Relaxed point defects in NbSb3O8 (P1)

Each is one defect in a periodic cell, named by the atoms that it adds and removes. Nearby atoms may have rearranged, and its site needn't be the most stable one. Unless it was free, the lattice is the bulk crystal's, which may come from another functional.

W in place of one Sb atom (Nb16O128Sb47W, charge -1), loosely relaxed in r2SCAN:
192
Lattice="0.0188 -11.0179 -0.0069 9.7878 5.5059 0.0039 -0.0029 -0.0306 23.7353" pbc="T T T"
Nb 4.902 -5.492 0.022
Nb 9.795 -5.482 0.008
Nb 4.889 0.017 0.023
Nb 9.788 0.018 0.018
O 1.446 -9.756 0.549
O 1.024 -7.028 0.499
O 5.926 -7.033 0.518
O 1.016 -1.518 0.502
O 5.907 -1.525 0.513
O 1.432 -4.243 0.562
O 6.333 -4.248 0.571
O 6.323 1.255 0.562
O 3.219 -7.938 1.768
O 4.082 -5.193 1.802
O 8.984 -5.207 1.786
O 3.212 -2.432 1.775
O 8.108 -2.425 1.779
O 4.063 0.311 1.787
O 8.979 0.324 1.802
O 8.105 3.068 1.777
Sb 4.639 -3.281 2.946
Sb 4.615 2.236 2.948
Sb 9.523 2.229 2.939
Sb 2.64 -6.027 2.977
Sb 7.538 -6.018 2.973
Sb 9.531 -3.265 2.963
Sb 2.615 -0.531 2.955
Sb 7.527 -0.525 2.967
O 4.049 -7.035 4.005
O 3.232 -4.269 4.025
O 8.121 -4.27 4.004
O 4.036 -1.521 3.995
O 8.935 -1.517 4.005
O 3.197 1.235 3.99
O 8.12 1.241 4.019
O 8.922 3.979 4.018
O 0.859 -8.623 5.18
O 1.486 -5.865 5.205
O 6.388 -5.884 5.218
O 0.882 -3.122 5.233
O 5.793 -3.108 5.172
O 1.48 -0.391 5.178
O 6.395 -0.374 5.179
O 5.771 2.386 5.212
Nb 2.339 -9.593 5.886
Nb 2.355 -4.085 5.937
Nb 7.245 -4.081 5.946
Nb 0.004 -1.331 5.932
Nb 4.92 -1.334 5.902
Nb 7.25 1.425 5.912
Nb 0.025 -6.841 5.953
Nb 4.919 -6.847 5.953
O 3.392 -8.17 6.418
O 8.767 -5.4 6.433
O 3.848 0.093 6.425
O 3.835 -5.429 6.495
O 3.441 -2.67 6.467
O 8.317 -2.652 6.484
O 8.734 0.091 6.481
O 8.307 2.842 6.494
O 1.626 -10.031 7.676
O 5.573 -7.366 7.744
O 0.824 -7.21 7.726
O 6.465 -4.477 7.692
O 5.68 -1.757 7.72
O 6.455 0.952 7.706
O 1.617 -4.47 7.775
O 0.789 -1.74 7.753
Sb 2.257 -0.832 8.829
Sb 4.957 1.78 8.823
Sb 2.232 -6.358 8.902
Sb 5.095 -3.649 8.89
Sb 7.106 -0.876 8.868
Sb 0.195 -9.182 8.99
Sb 7.115 -6.574 9.018
Sb 0.203 -3.589 8.962
O 6.529 -2.667 9.948
O 0.951 0.191 9.919
O 6.338 2.697 9.938
O 1.646 -8.138 9.976
O 5.677 -5.464 9.958
O 0.808 -5.386 9.992
O 5.664 0.05 9.955
O 1.6 -2.603 10.057
O 8.032 4.166 10.85
O 3.912 -4.017 11.127
O 8.828 -3.861 11.083
O 3.533 -1.28 11.09
O 8.335 -1.153 11.147
O 3.868 1.522 11.146
O 3.456 -6.717 11.152
O 8.78 1.56 11.169
Sb 7.374 -2.778 11.819
Sb 4.889 -0.064 11.835
Sb 7.256 2.676 11.823
Sb 2.465 -8.286 11.861
Sb 4.93 -5.573 11.856
Sb 2.547 -2.831 11.872
Sb 0.025 -0.075 11.924
Sb 9.785 -0.019 11.869
O 6.379 -4.354 12.447
O 5.863 -7.142 12.519
O 1.048 -7.029 12.502
O 1.419 -4.295 12.509
O 5.947 -1.581 12.484
O 6.309 1.136 12.513
O 1.418 -9.731 12.574
O 1.467 -1.536 12.855
O 4.047 0.176 13.622
O 8.167 3.065 13.571
O 3.256 -7.991 13.675
O 4.151 -5.285 13.66
O 3.472 -2.619 13.681
O 8.154 -2.498 13.654
O 8.986 0.264 13.684
O 9.027 -5.145 13.862
Sb 2.665 -0.913 14.59
Sb 2.697 -6.144 14.762
Sb 9.604 -3.377 14.774
Sb 7.538 -0.635 14.819
Sb 9.543 2.154 14.771
Sb 7.568 -6.07 14.875
Sb 4.859 -3.439 14.944
Sb 4.651 2.138 14.859
O 4.12 -7.091 15.876
O 3.317 -4.355 15.911
O 4.218 -1.669 15.867
O 8.94 -1.558 15.938
O 8.115 1.192 15.876
O 8.942 3.909 15.903
O 8.177 -4.305 15.974
O 3.225 1.254 15.961
O 1.465 -5.825 17.11
O 6.386 -5.812 17.145
O 1.032 -3.06 17.085
O 5.942 -3.1 17.138
O 6.367 -0.309 17.119
O 5.886 2.446 17.062
O 1.076 -8.59 17.186
O 1.415 -0.25 17.192
Sb 2.435 -4.23 17.747
W 2.416 1.304 17.7
Nb 4.943 -6.945 17.805
Sb 7.373 -4.213 17.815
Nb 4.883 -1.465 17.798
Nb 9.752 -1.395 17.814
Sb 7.29 1.299 17.751
Nb 9.778 4.022 17.816
O 3.505 -8.312 18.322
O 3.814 0.031 18.313
O 3.836 -5.489 18.355
O 8.757 -5.474 18.404
O 3.488 -2.738 18.382
O 8.427 -2.718 18.445
O 8.745 0.102 18.372
O 8.35 2.784 18.393
O 1.722 -9.972 19.538
O 5.716 -7.262 19.598
O 0.823 -7.234 19.607
O 1.659 -4.505 19.576
O 6.57 -4.51 19.617
O 0.819 -1.752 19.605
O 5.714 -1.761 19.61
O 6.525 1.003 19.577
Sb 0.273 -9.149 20.692
Sb 0.226 -3.642 20.735
Sb 2.252 -6.363 20.759
Sb 7.152 -6.382 20.778
Sb 5.121 -3.642 20.75
Sb 2.25 -0.872 20.77
Sb 7.128 -0.868 20.764
Sb 5.095 1.853 20.754
O 1.671 -8.17 21.805
O 0.822 -5.394 21.801
O 5.718 -5.409 21.812
O 1.66 -2.665 21.806
O 6.541 -2.662 21.826
O 0.821 0.105 21.79
O 5.697 0.103 21.8
O 6.518 2.833 21.825
O 3.412 -6.653 23.029
O 3.898 -3.907 23.007
O 8.787 -3.911 22.998
O 3.397 -1.148 23.008
O 8.293 -1.145 23.035
O 3.891 1.604 22.997
O 8.782 1.598 22.997
O 8.285 4.355 23.019
Sb 2.485 -8.271 23.671
Sb 2.474 -2.76 23.681
Sb 7.372 -2.764 23.686
Sb 7.362 2.742 23.684

W in place of one Sb atom (Nb16O128Sb47W, atomic moments summing to 0.9 μB), loosely relaxed in r2SCAN:
192
Lattice="0.0188 -11.0179 -0.0069 9.7878 5.5059 0.0039 -0.0029 -0.0306 23.7353" pbc="T T T"
Nb 0.031 -10.966 0.015
Nb 0.047 -5.451 0
Nb 4.957 -5.464 0.018
Nb 4.942 0.04 -0.001
O 5.948 -7.015 0.542
O 6.463 -4.248 0.522
O 1.044 -1.463 0.495
O 5.953 -1.511 0.5
O 6.374 1.27 0.543
O 1.465 -9.707 0.568
O 1.067 -6.973 0.552
O 1.474 -4.197 0.582
O 8.181 -2.394 1.75
O 3.26 -7.91 1.821
O 4.157 -5.143 1.83
O 8.991 -5.129 1.777
O 3.238 -2.384 1.794
O 4.127 0.342 1.812
O 9.01 0.361 1.809
O 8.122 3.111 1.781
Sb 4.674 -3.252 2.945
Sb 9.574 -3.264 2.942
Sb 2.677 -0.504 2.95
Sb 7.575 -0.524 2.938
Sb 9.539 2.233 2.921
Sb 2.704 -6.01 2.964
Sb 7.565 -6.017 2.953
Sb 4.676 2.232 2.964
O 4.095 -7.015 4.033
O 8.163 -4.254 4.02
O 3.287 -4.249 4.044
O 4.062 -1.502 4.034
O 8.979 -1.508 4.012
O 3.274 1.247 4.045
O 8.147 1.247 4.027
O 8.959 4.014 4.017
O 0.94 -8.615 5.216
O 1.541 -5.871 5.232
O 6.434 -5.876 5.228
O 0.929 -3.107 5.228
O 5.821 -3.111 5.22
O 1.523 -0.362 5.238
O 6.419 -0.369 5.233
O 5.808 2.393 5.227
Nb 2.403 -9.581 5.919
Nb 0.047 -6.824 5.926
Nb 4.944 -6.823 5.939
Nb 2.39 -4.069 5.925
Nb 7.287 -4.074 5.92
Nb 0.028 -1.316 5.92
Nb 4.929 -1.317 5.933
Nb 7.278 1.431 5.919
O 3.474 -8.171 6.503
O 3.898 -5.407 6.516
O 8.793 -5.407 6.498
O 3.465 -2.664 6.518
O 8.365 -2.664 6.491
O 3.884 0.099 6.518
O 8.784 0.098 6.501
O 8.348 2.843 6.497
O 1.63 -10.029 7.733
O 0.823 -7.275 7.736
O 5.727 -7.289 7.742
O 1.617 -4.522 7.741
O 6.521 -4.519 7.733
O 0.808 -1.772 7.739
O 5.718 -1.772 7.742
O 6.511 0.981 7.741
Sb 0.202 -9.137 8.872
Sb 2.238 -6.378 8.901
Sb 7.14 -6.396 8.91
Sb 0.199 -3.633 8.892
Sb 5.098 -3.631 8.878
Sb 2.223 -0.878 8.889
Sb 7.126 -0.871 8.903
Sb 5.087 1.868 8.889
O 1.652 -8.196 9.948
O 5.674 -5.444 9.949
O 0.761 0.069 9.945
O 0.775 -5.442 9.963
O 1.651 -2.69 9.959
O 6.546 -2.685 9.955
O 5.667 0.066 9.966
O 6.539 2.809 9.961
O 3.432 -6.723 11.119
O 3.9 -3.959 11.143
O 8.792 -3.966 11.118
O 3.418 -1.212 11.136
O 8.322 -1.22 11.143
O 3.881 1.536 11.137
O 8.298 4.282 11.12
O 8.776 1.528 11.152
Sb 2.446 -8.32 11.82
Sb 4.89 -5.558 11.833
Sb 2.436 -2.807 11.847
Sb 7.327 -2.813 11.833
Sb 7.317 2.688 11.849
Sb 9.751 5.45 11.817
Sb 4.866 -0.057 11.85
Sb 9.771 -0.058 11.853
O 1.425 -9.863 12.446
O 5.89 -7.121 12.446
O 6.355 -4.381 12.445
O 0.976 -1.598 12.436
O 1.02 -7.102 12.462
O 1.43 -4.363 12.465
O 5.885 -1.606 12.463
O 6.305 1.14 12.479
O 3.225 -8.035 13.627
O 4.112 -5.296 13.621
O 8.99 -5.32 13.611
O 8.127 -2.542 13.633
O 4.05 0.214 13.65
O 8.095 2.942 13.645
O 3.141 -2.492 13.666
O 9.013 0.175 13.677
Sb 2.691 -6.169 14.682
Sb 2.551 -0.655 14.716
Sb 7.509 -6.174 14.783
Sb 9.545 -3.473 14.757
Sb 7.548 -0.684 14.8
Sb 4.633 2.107 14.844
Sb 9.568 2.122 14.818
Sb 4.675 -3.271 14.924
O 4.075 -7.12 15.826
O 8.131 -4.454 15.754
O 3.259 -4.366 15.89
O 3.902 -1.574 15.88
O 8.182 1.073 15.906
O 3.139 1.191 15.87
O 8.896 3.837 15.879
O 8.889 -1.709 15.955
O 5.648 -3.032 16.922
O 1.03 -3.099 16.99
O 6.209 -0.27 17.008
O 1.377 -5.815 17.115
O 6.239 -5.701 17.082
O 5.934 2.485 17.06
O 0.8 -8.695 17.201
O 1.357 -0.31 17.152
Nb 4.904 -6.929 17.745
Sb 2.433 -4.172 17.739
Sb 7.261 1.219 17.731
Nb 0.088 -6.945 17.754
Sb 7.32 -4.093 17.766
Nb 4.832 -1.464 17.808
Sb 2.369 1.28 17.755
Nb 9.724 4.008 17.792
O 3.41 -8.206 18.302
O 8.529 -5.722 18.343
O 3.727 -5.496 18.346
O 8.485 -0.278 18.361
O 3.756 0.048 18.367
O 8.484 2.532 18.404
O 3.409 -2.696 18.497
O 5.706 -7.281 19.548
O 1.532 -4.556 19.52
O 6.279 -4.619 19.542
O 5.8 -1.783 19.505
O 1.587 -9.985 19.588
O 0.782 -1.793 19.61
O 6.486 0.977 19.557
O 0.721 -7.329 19.667
O 8.618 -3.606 20.124
Sb 7.087 -6.254 20.62
Sb 2.191 -6.325 20.694
Sb 0.166 -3.6 20.736
Sb 2.237 -0.919 20.736
Sb 7.139 -0.841 20.728
Sb 5.063 -3.622 20.802
Sb 5.114 1.901 20.754
W 0.382 -9.17 20.868
O 0.823 -5.363 21.809
O 5.674 -5.375 21.816
O 1.664 -2.662 21.808
O 6.532 -2.626 21.814
O 0.794 0.11 21.784
O 5.681 0.105 21.786
O 6.551 2.857 21.812
O 1.697 -8.1 21.884
O 8.953 -3.769 22.815
O 3.411 -1.112 23.018
O 8.328 -1.074 23.047
O 3.922 1.643 23.046
O 8.846 1.679 23.033
O 3.458 -6.602 23.095
O 3.956 -3.85 23.061
O 8.309 4.437 23.084
Sb 7.437 -2.729 23.63
Sb 2.531 -8.221 23.718
Sb 2.505 -2.724 23.685
Sb 7.377 2.788 23.656

W in place of one Sb atom (Nb16O128Sb47W, charge +2, atomic moments summing to 0.8 μB), loosely relaxed in r2SCAN:
192
Lattice="0.0188 -11.0179 -0.0069 9.7878 5.5059 0.0039 -0.0029 -0.0306 23.7353" pbc="T T T"
Sb 2.535 -8.188 0.002
Nb 4.946 -5.466 0.019
Nb 9.804 -5.478 0.028
Nb 0.041 -5.448 0.019
Nb 4.929 0.036 0.014
O 6.489 -4.268 0.432
O 5.948 -1.514 0.448
O 1.425 -9.697 0.522
O 1.076 -6.964 0.548
O 5.953 -7.01 0.516
O 1.041 -1.466 0.469
O 6.342 1.28 0.514
O 1.46 -4.192 0.572
O 8.186 -2.427 1.696
O 3.255 -7.922 1.825
O 4.155 -5.153 1.804
O 8.973 -5.154 1.753
O 3.24 -2.383 1.787
O 4.101 0.328 1.792
O 8.986 0.352 1.79
O 8.123 3.104 1.763
Sb 9.561 -3.265 2.932
Sb 9.533 2.24 2.933
Sb 2.7 -5.998 2.981
Sb 7.546 -6.022 2.978
Sb 4.678 -3.231 2.968
Sb 2.661 -0.5 2.977
Sb 7.561 -0.515 2.964
Sb 4.674 2.24 2.988
O 4.097 -7.017 4.029
O 8.151 -4.259 4.005
O 3.294 -4.249 4.04
O 4.059 -1.503 4.033
O 8.977 -1.517 3.991
O 3.272 1.241 4.047
O 8.134 1.24 4.016
O 8.955 4.005 4.011
O 0.942 -8.617 5.204
O 1.542 -5.871 5.215
O 6.435 -5.88 5.212
O 0.931 -3.107 5.216
O 5.815 -3.111 5.205
O 1.525 -0.365 5.23
O 6.416 -0.371 5.214
O 5.806 2.391 5.215
Nb 2.396 -9.58 5.928
Nb 0.054 -6.831 5.925
Nb 4.947 -6.825 5.946
Nb 2.386 -4.068 5.93
Nb 7.28 -4.075 5.919
Nb 0.033 -1.319 5.928
Nb 4.934 -1.317 5.949
Nb 7.27 1.428 5.929
O 3.478 -8.175 6.497
O 3.893 -5.412 6.507
O 8.785 -5.413 6.481
O 3.47 -2.667 6.51
O 8.367 -2.669 6.474
O 3.882 0.097 6.515
O 8.778 0.089 6.476
O 8.353 2.835 6.486
O 1.622 -10.029 7.737
O 0.823 -7.274 7.734
O 5.736 -7.287 7.743
O 1.612 -4.52 7.742
O 6.519 -4.52 7.732
O 0.806 -1.768 7.744
O 5.728 -1.772 7.746
O 6.508 0.979 7.742
Sb 0.199 -9.137 8.885
Sb 2.235 -6.373 8.903
Sb 7.144 -6.387 8.908
Sb 0.194 -3.631 8.898
Sb 5.101 -3.628 8.887
Sb 2.222 -0.872 8.897
Sb 7.133 -0.872 8.916
Sb 5.088 1.872 8.897
O 1.647 -8.188 9.957
O 0.778 -5.435 9.974
O 5.683 -5.436 9.958
O 1.641 -2.681 9.968
O 6.547 -2.679 9.969
O 0.769 0.079 9.965
O 5.675 0.072 9.977
O 6.54 2.819 9.969
O 3.439 -6.725 11.133
O 3.897 -3.963 11.149
O 8.791 -3.964 11.146
O 3.427 -1.216 11.147
O 3.876 1.533 11.149
O 8.312 4.285 11.148
O 8.324 -1.217 11.163
O 8.777 1.53 11.167
Sb 2.441 -8.319 11.821
Sb 4.894 -5.557 11.833
Sb 2.435 -2.808 11.84
Sb 7.328 -2.809 11.846
Sb 7.316 2.69 11.847
Sb 9.76 5.456 11.837
Sb 4.872 -0.055 11.855
Sb 9.774 -0.054 11.861
O 1.414 -9.847 12.482
O 1.029 -7.09 12.48
O 5.907 -7.107 12.467
O 1.426 -4.35 12.485
O 6.343 -4.366 12.469
O 1.002 -1.582 12.472
O 5.893 -1.598 12.489
O 6.3 1.152 12.496
O 3.225 -8.03 13.628
O 4.117 -5.291 13.638
O 8.991 -5.312 13.648
O 3.176 -2.512 13.662
O 8.125 -2.539 13.659
O 4.053 0.212 13.661
O 9.015 0.182 13.696
O 8.098 2.947 13.655
Sb 2.673 -6.182 14.672
Sb 2.578 -0.688 14.723
Sb 7.506 -6.22 14.755
Sb 9.53 -3.473 14.778
Sb 7.539 -0.679 14.806
Sb 4.628 2.101 14.828
Sb 9.572 2.111 14.815
Sb 4.673 -3.321 14.863
O 4.027 -7.147 15.845
O 8.096 -4.438 15.806
O 3.266 -4.368 15.893
O 3.959 -1.609 15.889
O 8.182 1.081 15.922
O 3.138 1.177 15.871
O 8.896 3.838 15.89
O 8.869 -1.708 16
O 6.203 -5.778 17.027
O 1.037 -3.079 17.021
O 5.791 -3.034 16.988
O 6.214 -0.266 17.013
O 1.382 -5.798 17.103
O 5.895 2.456 17.077
O 0.79 -8.686 17.231
O 1.35 -0.309 17.16
Sb 2.451 -4.17 17.733
Sb 7.225 -4.248 17.703
Sb 7.258 1.226 17.736
Sb 2.351 1.267 17.727
Nb 4.845 -6.992 17.762
Nb 0.097 -6.92 17.754
Nb 4.838 -1.436 17.813
Nb 9.724 3.993 17.801
O 3.37 -8.232 18.337
O 8.557 -5.646 18.329
O 3.729 -5.506 18.357
O 8.501 -0.258 18.381
O 3.736 0.051 18.384
O 8.452 2.572 18.405
O 3.455 -2.712 18.476
O 5.684 -7.268 19.543
O 6.344 -4.577 19.513
O 1.539 -4.549 19.512
O 5.783 -1.742 19.512
O 1.515 -9.924 19.606
O 0.777 -1.774 19.609
O 6.476 0.995 19.557
O 0.763 -7.335 19.686
O 8.687 -3.405 20.047
Sb 2.219 -6.266 20.694
Sb 7.081 -6.308 20.661
Sb 0.147 -3.617 20.747
Sb 7.136 -0.804 20.724
Sb 5.083 -3.612 20.785
Sb 2.254 -0.973 20.784
Sb 5.084 1.888 20.768
W 0.403 -9.144 20.876
O 0.779 0.13 21.725
O 5.655 -5.385 21.766
O 0.831 -5.343 21.803
O 1.655 -2.673 21.806
O 6.556 -2.631 21.778
O 5.661 0.116 21.777
O 6.537 2.866 21.801
O 1.593 -8.055 21.885
O 8.984 -3.804 22.693
O 3.952 -3.859 23.028
O 3.388 -1.12 22.961
O 8.357 -1.102 23.001
O 3.872 1.628 23.001
O 8.827 1.661 23
O 8.312 4.424 23.025
O 3.457 -6.622 23.055
Sb 7.449 -2.731 23.588
Sb 2.519 -2.731 23.693
Sb 7.382 2.787 23.654

W in place of one Sb atom (Nb16O128Sb47W, charge -3), loosely relaxed in r2SCAN:
192
Lattice="0.0188 -11.0179 -0.0069 9.7878 5.5059 0.0039 -0.0029 -0.0306 23.7353" pbc="T T T"
Nb 0.023 -11.004 0.001
Nb 0.011 -5.499 0.008
O 5.914 -7.059 0.461
O 1.019 -7.047 0.508
O 6.36 -4.27 0.509
O 1.013 -1.538 0.51
O 5.907 -1.541 0.462
O 6.357 1.235 0.505
O 1.464 -9.775 0.557
O 1.457 -4.266 0.562
O 8.101 3.064 1.747
O 3.221 -7.946 1.759
O 4.104 -5.203 1.759
O 9.002 -5.195 1.775
O 3.222 -2.425 1.76
O 8.113 -2.436 1.75
O 4.105 0.308 1.76
O 8.988 0.316 1.776
Sb 2.652 -6.004 2.943
Sb 4.659 -3.261 2.939
Sb 9.546 -3.262 2.916
Sb 2.661 -0.514 2.924
Sb 4.65 2.25 2.921
Sb 9.536 2.251 2.91
Sb 7.54 -6 2.967
Sb 7.543 -0.509 2.972
O 4.072 -7.017 3.948
O 3.247 -4.259 3.979
O 8.147 -4.259 3.97
O 4.065 -1.508 3.969
O 8.968 -1.511 3.979
O 3.258 1.24 3.991
O 8.152 1.242 3.982
O 8.941 3.996 3.984
O 6.422 -5.846 5.106
O 5.797 -3.094 5.118
O 6.409 -0.349 5.145
O 5.821 2.424 5.118
O 0.93 -8.622 5.168
O 1.533 -5.877 5.183
O 0.918 -3.099 5.158
O 1.513 -0.359 5.177
Nb 2.385 -9.59 5.889
Nb 0.054 -6.833 5.939
Nb 4.941 -6.814 5.883
Nb 2.359 -4.076 5.926
Nb 7.235 -4.072 5.902
Nb 0.039 -1.326 5.913
Nb 4.943 -1.324 5.914
Nb 7.253 1.447 5.893
O 3.472 -8.163 6.397
O 3.9 -5.376 6.403
O 8.772 -5.406 6.411
O 8.341 -2.655 6.393
O 3.454 -2.648 6.43
O 8.773 0.106 6.43
O 3.872 0.098 6.453
O 8.359 2.848 6.453
O 5.756 -7.199 7.598
O 6.497 1.022 7.641
O 1.623 -10.019 7.704
O 0.754 -7.317 7.722
O 1.609 -4.487 7.689
O 6.491 -4.435 7.658
O 0.832 -1.74 7.706
O 5.75 -1.741 7.656
Sb 0.124 -9.196 8.826
Sb 7.129 -6.425 8.875
Sb 0.224 -3.678 8.907
Sb 2.228 -0.879 8.907
Sb 7.112 -0.884 8.878
Sb 5.058 1.836 8.901
Sb 2.262 -6.535 9.045
Sb 5.083 -3.671 8.979
O 5.69 -5.407 9.829
O 5.636 0.077 9.795
O 6.515 2.858 9.814
O 1.496 -8.248 9.948
O 0.778 -5.474 9.941
O 1.706 -2.714 9.932
O 0.724 0.024 9.922
O 6.528 -2.65 9.984
O 3.12 -6.669 11.004
O 8.793 -3.974 11.085
O 8.868 1.528 11.089
O 3.843 1.666 11.083
O 3.979 -3.974 11.19
O 3.474 -1.2 11.181
O 8.283 -1.188 11.176
O 8.22 4.321 11.218
Sb 2.492 -2.798 11.846
Sb 9.749 5.447 11.831
Sb 2.399 -8.313 11.854
Sb 4.941 -5.67 11.92
Sb 7.363 -2.835 11.911
Sb 9.784 -0.06 11.858
Sb 7.383 2.605 11.916
Sb 4.944 -0.023 11.958
O 1.399 -9.861 12.436
O 0.995 -1.608 12.393
O 0.94 -7.119 12.532
O 6.449 -4.429 12.528
O 1.45 -4.35 12.455
O 5.931 -1.767 12.684
O 8.296 -2.562 13.646
O 8.878 0.307 13.599
O 3.157 -8.026 13.691
O 9.108 -5.261 13.67
O 3.991 -5.161 13.728
O 3.186 -2.45 13.673
O 3.855 0.52 13.728
O 8.324 3.089 13.705
O 5.588 -7.599 13.977
O 6.094 1.044 14.536
Sb 4.64 -3.375 14.737
Sb 2.624 -6.164 14.819
Sb 7.667 -6.16 14.769
Sb 9.69 -3.376 14.826
Sb 7.549 -0.695 14.837
W 4.749 2.136 14.842
Sb 2.605 -0.513 14.903
Sb 9.663 2.135 14.854
O 3.988 -7.153 15.946
O 3.229 -4.311 15.923
O 8.239 -4.314 15.912
O 9.134 -1.604 15.895
O 4.059 -1.536 15.888
O 8.282 1.103 15.924
O 9.065 3.921 15.909
O 3.285 1.2 16.004
O 5.82 2.396 16.756
O 6.403 -5.845 17.109
O 0.986 -3.08 17.144
O 5.916 -3.084 17.094
O 6.382 -0.339 17.104
O 1.065 -8.58 17.184
O 1.497 -5.823 17.18
O 1.486 -0.315 17.189
Sb 7.358 -4.217 17.729
Sb 7.301 1.293 17.665
Nb 4.891 -6.936 17.759
Sb 2.433 -4.209 17.764
Nb 4.884 -1.476 17.755
Nb 9.783 -1.447 17.803
Sb 2.469 1.296 17.821
Nb 9.781 4.057 17.833
O 3.897 -5.445 18.328
O 8.253 2.842 18.31
O 8.779 -5.429 18.375
O 3.479 -2.718 18.405
O 8.358 -2.698 18.397
O 3.884 0.041 18.405
O 8.738 0.08 18.361
O 3.586 -8.26 18.477
O 5.774 -7.3 19.531
O 6.561 -4.524 19.55
O 6.497 1.02 19.487
O 1.712 -10.018 19.63
O 0.805 -7.268 19.644
O 1.705 -4.51 19.607
O 0.779 -1.768 19.635
O 5.715 -1.776 19.589
Sb 0.239 -9.154 20.723
Sb 7.165 -6.38 20.722
Sb 0.23 -3.686 20.738
Sb 5.144 -3.637 20.692
Sb 7.124 -0.862 20.702
Sb 5.114 1.896 20.667
Sb 2.261 -6.405 20.76
Sb 2.242 -0.893 20.772
O 5.692 0.099 21.746
O 1.655 -8.189 21.824
O 0.844 -5.421 21.805
O 5.712 -5.436 21.756
O 1.633 -2.69 21.825
O 6.584 -2.68 21.777
O 0.821 0.088 21.811
O 6.574 2.827 21.769
O 3.4 -6.658 23.011
O 3.906 -3.909 22.988
O 8.826 -3.897 22.994
O 3.392 -1.153 23.004
O 8.311 -1.142 23.011
O 3.89 1.599 23.004
O 8.823 1.61 22.983
O 8.295 4.367 23.01
Sb 7.378 2.744 23.648
Sb 2.487 -8.279 23.675
Nb 4.909 -5.524 23.717
Sb 2.48 -2.773 23.674
Sb 7.386 -2.762 23.653
Nb 4.903 -0.008 23.701
